Relaxed structures from a DFT study of As on Ga's site at the Ga core of the 90° Shockley partial in GaAs (F-43m)

They can include metastable forms and reference structures, such as a clean host or a free molecule. Learned potentials proposed many of the starting structures, and made any amorphous part.

The defect in the dipole's cell (As289Ga287, charge +1, net moment 1 μB), relaxed in r2SCAN:
576
Lattice="19.6274 -19.6999 0.0151 21.968 19.6999 -0.0305 0 0 16.0337" pbc="T T T"
As 20.43 -16.826 0.012
Ga 22.72 -15.995 0.015
As 15.68 -13.531 0.01
As 22.621 -13.539 0.009
Ga 18.001 -12.709 0.011
As 10.982 -10.25 0.02
As 17.969 -10.248 0.005
Ga 20.289 -9.435 0.003
As 27.201 -6.988 -0.004
Ga 22.644 -6.152 -0.003
Ga 29.506 -6.202 0.016
Ga 8.601 -6.111 0.014
As 8.513 -3.65 0.016
As 29.564 -3.745 0.009
Ga 3.81 -2.867 0.016
Ga 1.106 0.416 0.025
As 35.446 2.826 0.002
As 7.619 2.881 -0.007
As 21.15 2.872 -0.011
As 14.306 2.977 0.045
Ga 16.657 3.692 -0.004
Ga 23.482 3.712 -0.011
Ga 37.757 3.711 -0.012
As 16.684 6.14 0.002
As 30.604 6.107 0.029
As 23.586 6.166 -0.005
Ga 18.989 6.965 -0.006
Ga 25.917 6.98 0
Ga 32.941 6.959 -0.002
As 12.133 9.407 -0.014
As 19.013 9.417 0
As 25.951 9.441 -0.003
Ga 14.43 10.2 0.024
Ga 21.314 10.254 -0.008
Ga 28.277 10.265 0.009
As 21.277 12.711 -0.011
As 28.252 12.731 -0.007
Ga 16.688 13.46 -0.012
Ga 23.581 13.539 -0.013
As 23.473 15.995 -0.021
Ga 18.849 16.796 -0.021
As 3.45 -0.417 0.086
Ga 7.94 0.407 0.078
Ga 30.59 3.621 0.082
As 14.405 12.638 0.066
Ga 31.875 -3.018 0.212
As 13.755 0.604 0.301
As 32.433 -0.628 0.719
Ga 11.471 0.68 1.522
As 34.725 -0.619 1.74
Ga 12.174 -6.065 1.943
As 12.219 -3.575 1.857
Ga 14.641 -2.821 1.942
As 28.797 -0.475 1.945
Ga 24.337 0.428 1.927
As 10.919 3.016 1.938
As 16.982 -16.817 2.011
Ga 19.286 -15.985 2.017
As 19.169 -13.532 2.012
As 26.039 -13.503 1.994
Ga 14.473 -12.744 2.015
Ga 21.474 -12.714 2.011
As 14.467 -10.26 2.007
As 21.44 -10.259 2.004
As 28.302 -10.252 1.99
Ga 30.613 -9.51 2.001
Ga 9.817 -9.392 2.028
Ga 16.801 -9.433 2.01
Ga 23.74 -9.433 2.006
As 30.607 -7.084 2.005
As 16.842 -6.961 2.009
As 23.771 -6.981 2
As 9.825 -6.898 2.016
Ga 19.181 -6.155 2.004
Ga 26.075 -6.173 1.998
As 5.027 -3.668 2.028
As 19.312 -3.694 2.005
As 26.17 -3.716 1.993
Ga 35.108 -3.038 2.005
Ga 21.65 -2.86 1.993
Ga 28.474 -2.932 2.009
As 21.981 -0.411 1.975
Ga 17.498 0.445 1.974
Ga 39.272 0.43 1.972
As 4.234 2.872 2.005
As 17.725 2.883 2.015
As 24.642 2.875 1.982
Ga 34.157 3.574 2.007
Ga 20.039 3.707 1.996
Ga 27.015 3.672 1.994
Ga 6.483 3.759 1.973
Ga 13.181 3.837 2.039
As 27.091 6.14 1.998
As 34.102 6.075 1.994
As 13.263 6.248 2.008
As 20.127 6.156 2
Ga 29.439 6.945 2.039
Ga 8.692 7.02 1.953
Ga 15.575 6.977 2.011
Ga 22.439 6.99 1.998
As 15.581 9.412 2.022
As 22.472 9.446 1.999
As 29.463 9.432 2.013
Ga 17.871 10.235 2.005
Ga 24.788 10.273 1.999
As 17.832 12.682 2.004
As 24.762 12.733 1.994
Ga 20.116 13.52 1.994
Ga 27.081 13.571 2
As 20.005 15.974 1.982
Ga 22.284 16.814 1.981
As 21.958 19.271 1.988
Ga 32.892 -6.307 2.112
Ga 7.346 -2.788 2.062
As 15.153 -0.358 2.058
Ga 4.65 0.425 2.072
As 31.711 2.773 2.135
As 32.857 -3.876 2.235
As 7.042 -0.334 2.214
Ga 31.041 0.397 2.449
As 11.75 -0.382 3.729
Ga 11.164 -2.786 3.928
As 38.077 -0.431 3.914
Ga 27.654 0.405 3.901
Ga 35.694 0.414 3.878
As 20.437 -16.825 4.02
Ga 22.727 -15.994 4.027
As 15.676 -13.542 4.014
As 22.616 -13.544 4.016
Ga 17.999 -12.718 4.013
Ga 24.904 -12.719 4.014
As 10.982 -10.261 4.025
As 17.972 -10.258 4.008
As 24.864 -10.274 4.008
Ga 27.157 -9.474 4
Ga 13.306 -9.389 4.003
Ga 20.291 -9.442 4.008
As 20.33 -6.984 4.002
As 27.159 -7.042 4.002
As 13.323 -6.897 3.982
Ga 29.469 -6.335 4.009
Ga 22.644 -6.155 4.001
Ga 15.675 -6.097 3.999
Ga 8.67 -6.01 4.029
As 29.464 -3.92 3.997
As 36.238 -3.771 4.029
As 22.765 -3.7 3.994
As 15.767 -3.614 4.001
As 8.686 -3.501 4.036
Ga 3.785 -2.877 4.021
Ga 18.16 -2.85 3.998
Ga 25.08 -2.875 3.993
As 3.446 -0.422 4.023
As 18.485 -0.404 4.033
As 25.354 -0.422 3.966
Ga 1.127 0.421 3.997
Ga 20.856 0.423 3.994
As 28.153 2.829 4.021
As 14.282 2.887 3.991
As 21.156 2.871 3.998
As 35.417 2.857 3.995
As 7.555 3.001 4.009
Ga 16.583 3.696 4.015
Ga 23.491 3.704 3.99
Ga 37.754 3.699 3.978
Ga 9.817 3.843 3.988
As 16.681 6.144 4.015
As 23.595 6.165 3.996
As 9.832 6.261 3.96
Ga 32.942 6.945 4.007
Ga 12.128 7.025 4.017
Ga 18.984 6.964 4.006
Ga 25.927 6.988 3.999
As 12.127 9.448 4.012
As 19.012 9.414 4.005
As 25.969 9.457 3.999
Ga 14.439 10.191 4.037
Ga 21.31 10.251 4.004
Ga 28.301 10.299 4.009
As 21.272 12.706 3.999
As 28.304 12.784 4
Ga 16.689 13.479 4.016
Ga 23.574 13.532 3.996
As 23.457 15.986 3.987
Ga 18.852 16.816 3.979
Ga 14.032 0.432 4.089
Ga 30.574 3.612 4.13
As 30.598 6.098 4.071
As 14.424 12.619 4.076
Ga 31.674 -3.046 4.238
Ga 8.062 0.614 4.311
As 31.161 -0.642 4.764
Ga 10.283 0.614 5.385
As 28.86 -0.623 5.76
As 34.781 -0.482 5.926
Ga 39.251 0.419 5.929
As 10.934 2.935 5.93
As 16.958 -16.825 6.016
Ga 19.27 -15.997 6.022
As 19.16 -13.542 6.02
As 26.037 -13.5 6.034
Ga 14.51 -12.702 6.018
Ga 21.467 -12.724 6.022
As 21.431 -10.269 6.015
As 14.485 -10.233 6.004
As 28.303 -10.248 6.008
Ga 30.607 -9.481 6.034
Ga 9.818 -9.396 6.029
Ga 16.815 -9.418 6.005
Ga 23.732 -9.445 6.01
As 30.604 -7.053 6.038
As 16.851 -6.953 5.991
As 23.758 -6.995 6.008
As 9.827 -6.904 6.03
Ga 19.187 -6.151 6.001
Ga 26.061 -6.202 6.008
Ga 12.173 -6.06 6.01
As 26.132 -3.757 6.005
As 4.997 -3.701 6.018
As 19.315 -3.694 5.991
As 12.225 -3.571 6.012
Ga 28.431 -3.028 5.983
Ga 21.653 -2.863 5.995
Ga 35.081 -2.946 6.016
Ga 7.299 -2.812 6.024
Ga 14.635 -2.785 6.046
As 21.977 -0.415 5.991
Ga 24.302 0.44 5.982
As 4.223 2.877 6.023
As 17.7 2.865 6.012
As 24.622 2.883 6.002
Ga 13.22 3.733 6.003
Ga 20.019 3.691 6
Ga 26.98 3.699 5.997
Ga 34.237 3.69 6.037
Ga 6.482 3.76 6.038
As 20.125 6.148 6.007
As 13.254 6.175 6.002
As 27.078 6.16 6.011
As 34.156 6.153 6.01
Ga 8.696 7.019 5.983
Ga 15.554 6.965 6.023
Ga 22.438 6.978 6.002
Ga 29.422 6.972 6.047
As 15.575 9.403 6.039
As 22.47 9.435 6.005
As 29.457 9.449 6.021
Ga 17.87 10.222 6.011
Ga 24.785 10.257 6.003
As 17.841 12.666 6.009
As 24.751 12.716 5.999
Ga 20.118 13.529 6.001
Ga 27.066 13.545 5.998
As 20.007 15.986 5.988
Ga 22.289 16.826 5.99
As 21.977 19.285 5.968
Ga 32.901 -6.293 6.09
As 6.744 -0.402 6.111
Ga 4.463 0.414 6.065
Ga 17.329 0.422 6.056
As 31.911 2.823 6.149
As 32.869 -3.86 6.169
As 14.939 -0.336 6.199
Ga 32.554 0.44 6.456
As 10.187 -0.39 7.672
Ga 10.81 -2.779 7.921
As 25.511 -0.42 7.921
Ga 27.903 0.419 7.888
Ga 35.933 0.39 7.883
Ga 9.861 3.779 7.948
As 20.426 -16.826 8.031
Ga 22.715 -15.995 8.035
As 15.679 -13.531 8.026
As 22.619 -13.538 8.028
Ga 18.001 -12.709 8.024
Ga 24.9 -12.678 8.025
As 10.981 -10.252 8.037
As 17.969 -10.248 8.015
As 24.876 -10.235 8.019
Ga 13.314 -9.418 8.013
Ga 20.289 -9.435 8.017
Ga 27.178 -9.431 8.012
As 20.326 -6.976 8.01
As 27.201 -6.985 8.016
As 13.356 -6.944 7.99
Ga 22.643 -6.153 8.01
Ga 29.507 -6.204 8.037
Ga 8.594 -6.119 8.035
Ga 15.705 -6.145 8.005
As 36.229 -3.796 8.003
As 8.501 -3.662 8.038
As 15.835 -3.689 7.993
As 22.767 -3.692 8.003
As 29.564 -3.746 8.027
Ga 3.808 -2.866 8.035
Ga 18.195 -2.871 8.002
Ga 25.086 -2.862 8.001
As 18.547 -0.427 7.99
As 38.229 -0.437 7.968
Ga 1.103 0.416 8.043
Ga 20.866 0.423 7.984
As 35.446 2.826 8.02
As 7.623 2.879 8.011
As 21.147 2.871 8.006
As 28.188 2.858 7.979
As 14.362 3.002 8.019
Ga 23.478 3.711 8.005
Ga 37.757 3.711 8.005
Ga 16.644 3.755 8.016
As 30.603 6.106 8.045
As 9.836 6.211 7.972
As 16.713 6.187 8.022
As 23.585 6.164 8.011
Ga 12.132 6.986 8.005
Ga 19.007 6.994 8.013
Ga 25.915 6.978 8.016
Ga 32.94 6.958 8.015
As 12.132 9.413 8.008
As 19.025 9.438 8.018
As 25.948 9.438 8.014
Ga 14.429 10.205 8.044
Ga 21.322 10.266 8.009
Ga 28.274 10.261 8.026
As 21.281 12.719 8.006
As 28.246 12.725 8.011
Ga 16.689 13.463 8.006
Ga 23.584 13.543 8.004
As 23.472 15.998 7.996
Ga 18.851 16.798 7.996
As 3.445 -0.416 8.105
Ga 7.895 0.399 8.095
Ga 30.589 3.621 8.098
As 14.405 12.643 8.084
Ga 31.874 -3.019 8.229
Ga 13.877 0.623 8.276
As 32.431 -0.629 8.738
Ga 11.642 0.613 9.337
As 34.724 -0.619 9.758
As 12.243 -3.567 9.868
Ga 24.347 0.429 9.933
As 10.969 2.934 9.925
As 16.98 -16.816 10.03
Ga 19.284 -15.983 10.035
As 19.167 -13.531 10.028
As 26.042 -13.508 10.013
Ga 14.472 -12.745 10.032
Ga 21.472 -12.713 10.028
As 14.467 -10.262 10.024
As 21.437 -10.258 10.021
As 28.303 -10.255 10.009
Ga 30.615 -9.515 10.026
Ga 9.818 -9.389 10.045
Ga 16.803 -9.439 10.023
Ga 23.738 -9.431 10.023
As 30.607 -7.087 10.027
As 16.846 -6.972 10.019
As 23.768 -6.978 10.017
As 9.83 -6.897 10.032
Ga 19.182 -6.159 10.016
Ga 26.071 -6.17 10.015
Ga 12.179 -6.052 9.959
As 5.024 -3.671 10.046
As 19.316 -3.699 10.013
As 26.166 -3.714 10.009
Ga 35.107 -3.038 10.023
Ga 21.653 -2.86 10.005
Ga 28.471 -2.932 10.025
Ga 14.688 -2.816 9.975
As 28.791 -0.474 9.959
As 15.23 -0.409 10.026
As 22 -0.413 9.972
Ga 17.517 0.411 10.019
Ga 39.274 0.431 9.992
As 4.233 2.871 10.023
As 17.724 2.868 10.015
As 24.643 2.876 9.997
Ga 34.156 3.574 10.024
Ga 20.028 3.701 10.014
Ga 27.014 3.674 10.01
Ga 6.485 3.751 9.988
Ga 13.209 3.824 9.993
As 27.091 6.142 10.015
As 34.102 6.074 10.011
As 13.272 6.238 10.025
As 20.132 6.154 10.016
Ga 8.696 7.016 9.969
Ga 15.576 6.986 10.025
Ga 22.44 6.99 10.016
As 15.583 9.419 10.042
As 22.474 9.446 10.016
As 29.464 9.433 10.03
Ga 17.872 10.241 10.023
Ga 24.789 10.272 10.017
As 17.833 12.687 10.022
As 24.762 12.732 10.012
Ga 20.118 13.523 10.012
Ga 27.079 13.569 10.019
As 20.006 15.976 10
Ga 22.285 16.816 9.999
As 21.961 19.273 10.009
Ga 32.891 -6.306 10.132
Ga 7.343 -2.794 10.085
Ga 4.643 0.424 10.094
Ga 29.439 6.946 10.056
As 7.026 -0.342 10.238
As 31.709 2.772 10.151
As 32.856 -3.875 10.254
Ga 31.035 0.396 10.465
As 11.777 -0.358 11.664
Ga 11.194 -2.748 11.929
As 38.076 -0.432 11.932
Ga 27.651 0.407 11.915
Ga 35.694 0.414 11.895
Ga 9.846 3.808 11.941
As 20.437 -16.824 12.038
Ga 22.728 -15.994 12.043
As 15.676 -13.542 12.032
As 22.615 -13.544 12.033
Ga 17.998 -12.717 12.031
Ga 24.904 -12.72 12.028
As 10.982 -10.261 12.042
As 17.97 -10.258 12.027
As 24.862 -10.274 12.024
Ga 27.155 -9.474 12.015
Ga 13.305 -9.388 12.02
Ga 20.289 -9.441 12.025
As 20.328 -6.983 12.02
As 27.157 -7.041 12.019
As 13.326 -6.898 11.997
Ga 29.467 -6.334 12.027
Ga 22.641 -6.153 12.019
Ga 15.686 -6.123 12.018
Ga 8.675 -6.001 12.043
As 29.461 -3.919 12.014
As 36.237 -3.772 12.047
As 15.796 -3.659 12.014
As 22.763 -3.697 12.011
As 8.704 -3.493 12.048
Ga 3.786 -2.877 12.039
Ga 18.177 -2.861 12.013
Ga 25.077 -2.872 12.01
As 18.589 -0.424 12.029
As 25.352 -0.419 11.982
Ga 1.13 0.421 12.021
Ga 14.09 0.381 12.011
Ga 20.919 0.421 12.006
As 28.152 2.83 12.037
As 14.295 2.855 11.969
As 21.165 2.873 12.011
As 35.416 2.857 12.012
As 7.571 2.989 12.016
Ga 16.585 3.686 12.008
Ga 23.495 3.708 12.006
Ga 37.753 3.7 11.996
As 16.684 6.137 12.025
As 9.841 6.235 11.965
As 23.599 6.168 12.014
Ga 32.942 6.945 12.024
Ga 12.136 6.999 12.031
Ga 18.985 6.962 12.017
Ga 25.93 6.991 12.016
As 12.131 9.429 12.035
As 19.012 9.412 12.021
As 25.972 9.46 12.016
Ga 21.31 10.251 12.019
Ga 28.303 10.303 12.026
As 21.273 12.705 12.016
As 28.309 12.787 12.016
Ga 16.688 13.477 12.035
Ga 23.574 13.532 12.013
As 23.457 15.986 12.005
Ga 18.851 16.816 11.997
As 3.451 -0.422 12.051
Ga 30.573 3.613 12.146
As 30.598 6.099 12.088
Ga 14.438 10.187 12.055
As 14.423 12.616 12.095
Ga 31.671 -3.046 12.256
Ga 8.073 0.6 12.321
As 31.157 -0.64 12.782
Ga 10.322 0.608 13.35
As 28.855 -0.623 13.775
As 34.779 -0.482 13.942
Ga 39.25 0.419 13.947
As 10.918 2.931 13.933
As 16.959 -16.825 14.034
Ga 19.271 -15.996 14.039
As 19.159 -13.54 14.039
As 26.04 -13.503 14.046
Ga 14.509 -12.701 14.035
Ga 21.466 -12.723 14.038
As 21.43 -10.267 14.032
As 28.305 -10.254 14.019
As 14.485 -10.233 14.021
Ga 30.608 -9.485 14.047
Ga 9.82 -9.391 14.046
Ga 16.816 -9.422 14.029
Ga 23.731 -9.443 14.026
As 16.854 -6.961 14.018
As 23.755 -6.993 14.025
As 9.833 -6.897 14.043
Ga 19.189 -6.154 14.023
Ga 26.059 -6.201 14.025
Ga 12.179 -6.047 14.021
As 26.129 -3.755 14.022
As 5.002 -3.699 14.034
As 19.321 -3.697 14.015
As 12.239 -3.554 14.02
Ga 28.428 -3.027 13.999
Ga 21.658 -2.862 14.018
Ga 35.08 -2.947 14.032
Ga 7.309 -2.814 14.031
Ga 14.664 -2.804 14.035
As 21.998 -0.415 14.022
Ga 17.433 0.408 14.014
Ga 24.316 0.441 14.009
As 4.232 2.876 14.036
As 17.711 2.855 14.009
As 24.626 2.886 14.02
Ga 13.208 3.675 13.967
Ga 20.027 3.693 14.014
Ga 26.982 3.702 14.015
Ga 6.492 3.757 14.04
As 13.263 6.13 14.025
As 20.125 6.147 14.021
As 27.081 6.162 14.028
As 34.155 6.154 14.027
Ga 15.554 6.948 14.029
Ga 8.699 7.01 13.981
Ga 22.439 6.979 14.019
As 22.47 9.435 14.021
As 29.46 9.453 14.038
Ga 17.868 10.213 14.027
Ga 24.786 10.259 14.021
As 17.839 12.659 14.026
As 24.753 12.717 14.016
Ga 20.116 13.525 14.018
Ga 27.069 13.547 14.014
As 20.006 15.983 14.006
Ga 22.288 16.824 14.007
As 21.975 19.283 13.986
As 30.604 -7.056 14.054
Ga 32.899 -6.294 14.107
As 6.772 -0.402 14.138
As 15.089 -0.373 14.076
Ga 4.483 0.415 14.088
Ga 34.236 3.69 14.053
Ga 29.424 6.975 14.064
As 15.573 9.389 14.056
As 32.868 -3.86 14.186
As 31.91 2.824 14.166
Ga 32.553 0.441 14.472
As 10.268 -0.356 15.698
Ga 10.825 -2.767 15.935
As 25.513 -0.42 15.95
Ga 27.907 0.419 15.911
Ga 35.931 0.39 15.898
Ga 9.844 3.797 15.941
Ga 24.901 -12.678 16.036
As 24.876 -10.235 16.032
Ga 13.315 -9.416 16.029
Ga 27.178 -9.434 16.022
As 20.326 -6.975 16.032
As 13.354 -6.94 16.004
Ga 15.703 -6.14 16.027
As 36.229 -3.799 16.019
As 15.832 -3.677 16.013
As 22.768 -3.692 16.026
Ga 18.198 -2.872 16.025
Ga 25.088 -2.861 16.022
As 18.553 -0.427 16.009
As 38.226 -0.439 15.983
Ga 20.874 0.424 16.01
As 28.189 2.858 15.996
As 9.832 6.222 15.983
Ga 12.132 6.978 16.01
